Relaxed surfaces of MnCo2Rh (F-43m)

Miller indices refer to the conventional cell with roughly a = 5.9 Å. A slab's termination, or an adsorbate's site, needn't be the most stable one. Unless it was free, the lattice is the bulk crystal's, which may come from another functional.

A (110) slab (10 Co, 5 Mn and 5 Rh atoms, net moment 43.9 μB), relaxed in r2SCAN:
20
Lattice="4.1518 0 0 0 5.8715 0 0 0 22.6435" pbc="T T F"
Mn 0 0.011 6.977
Rh 2.076 4.332 7.235
Co 2.076 1.555 7.31
Co 0 2.912 7.267
Rh 0 1.428 9.238
Co 2.076 5.858 9.155
Mn 2.076 2.949 9.287
Co 0 4.439 9.26
Co 2.076 1.46 11.322
Co 0 2.915 11.322
Rh 2.076 4.44 11.322
Mn 0 5.867 11.322
Rh 0 1.428 13.405
Mn 2.076 2.949 13.356
Co 0 4.439 13.384
Co 2.076 5.858 13.488
Co 2.076 1.555 15.333
Co 0 2.912 15.377
Rh 2.076 4.332 15.408
Mn 0 0.011 15.667

A (111) slab (8 Co, 4 Mn and 4 Rh atoms, net moment 34.9 μB), relaxed in r2SCAN with the first 6 atoms held:
16
Lattice="4.1518 0 0 -2.0759 3.5955 0 0 0 27.0521" pbc="T T F"
Rh 2.076 1.199 11.407
Co 0 0 12.255
Co 0 2.397 13.102
Mn 2.076 1.199 13.95
Rh 0 0 14.797
Co 0 2.397 15.645
Mn 0 0 7.13
Rh 0 2.397 8.139
Co 2.076 1.199 8.763
Co 0 0 9.741
Mn 0 2.397 10.585
Co 2.076 1.199 16.457
Mn 0 0 17.277
Rh 0 2.397 18.376
Co 2.076 1.199 18.933
Co 0 0 19.627

A (331) slab (16 Co, 8 Mn and 8 Rh atoms, net moment 70.3 μB), relaxed in r2SCAN with the first 12 atoms held:
32
Lattice="4.1518 0 0 2.0759 9.0486 0 0 0 24.7793" pbc="T T F"
Co 4.152 3.81 10.538
Co 2.076 2.381 10.874
Mn 4.152 0.952 11.211
Rh 4.152 8.572 11.548
Co 2.076 7.144 11.885
Co 4.152 5.715 12.221
Mn 2.076 4.286 12.558
Rh 4.152 2.857 12.895
Co 2.076 1.429 13.232
Co 0 0 13.568
Mn 4.152 7.62 13.905
Rh 2.076 6.191 14.242
Mn 2.076 9.035 7.146
Rh 4.152 7.516 7.615
Co 2.076 6.167 7.953
Mn 2.076 3.298 8.318
Co 4.152 4.836 8.336
Rh 4.152 1.877 8.92
Co 2.076 0.468 9.069
Co 2.076 8.104 9.565
Mn 4.152 6.68 9.903
Rh 2.076 5.191 10.213
Co 4.152 4.768 14.637
Co 2.076 3.398 14.88
Mn 4.152 1.882 15.187
Rh 2.076 0.359 15.768
Co 2.076 8.05 15.905
Co 4.152 6.706 16.129
Mn 2.076 5.31 16.785
Rh 4.152 3.753 16.853
Co 2.076 2.412 17.084
Co 4.152 0.991 17.368

A (100) slab (8 Co, 4 Mn and 4 Rh atoms, net moment 35.5 μB), relaxed in r2SCAN with the first 8 atoms held:
16
Lattice="4.1518 0 0 0 4.1518 0 0 0 24.6151" pbc="T T F"
Co 2.076 0 10.106
Rh 0 2.076 10.106
Mn 0 0 11.574
Co 2.076 2.076 11.574
Rh 2.076 0 13.041
Co 0 2.076 13.041
Co 0 0 14.509
Mn 2.076 2.076 14.509
Rh 2.076 0 7.214
Co 0 2.076 7.295
Co 0 0 8.506
Mn 2.076 2.076 8.601
Co 2.076 0 16.006
Rh 0 2.076 16.02
Co 2.076 2.076 17.202
Mn 0 0 17.573
